Relaxed crystal structures

Ca2SiO4 (Pna21), no spin, relaxed in r2SCAN:
{"group": "Pna2_1", "cell": {"a": 6.905, "b": 9.807, "c": 5.337}, "sites": [["Ca", "4a", 0.3386, 0.5475, 0.2667], ["Ca", "4a", 0.9487, 0.3268, 0.2725], ["Si", "4a", 0.8045, 0.6207, 0.2839], ["O", "4a", 0.0202, 0.5601, 0.3324], ["O", "4a", 0.8094, 0.7416, 0.0745], ["O", "4a", 0.7282, 0.6711, 0.5586], ["O", "4a", 0.6635, 0.4929, 0.2003]]}

Ca2SiO4 (P212121), no spin, relaxed in r2SCAN:
{"group": "P2_12_12_1", "cell": {"a": 5.591, "b": 6.767, "c": 9.264}, "sites": [["Ca", "4a", 0.0417, 0.5747, 0.5792], ["Ca", "4a", 0.9796, 0.2405, 0.2954], ["Si", "4a", 0.0115, 0.0321, 0.5968], ["O", "4a", 0.0717, 0.254, 0.5437], ["O", "4a", 0.7665, 0.0076, 0.6916], ["O", "4a", 0.2297, 0.9676, 0.7036], ["O", "4a", 0.9855, 0.883, 0.4578]]}
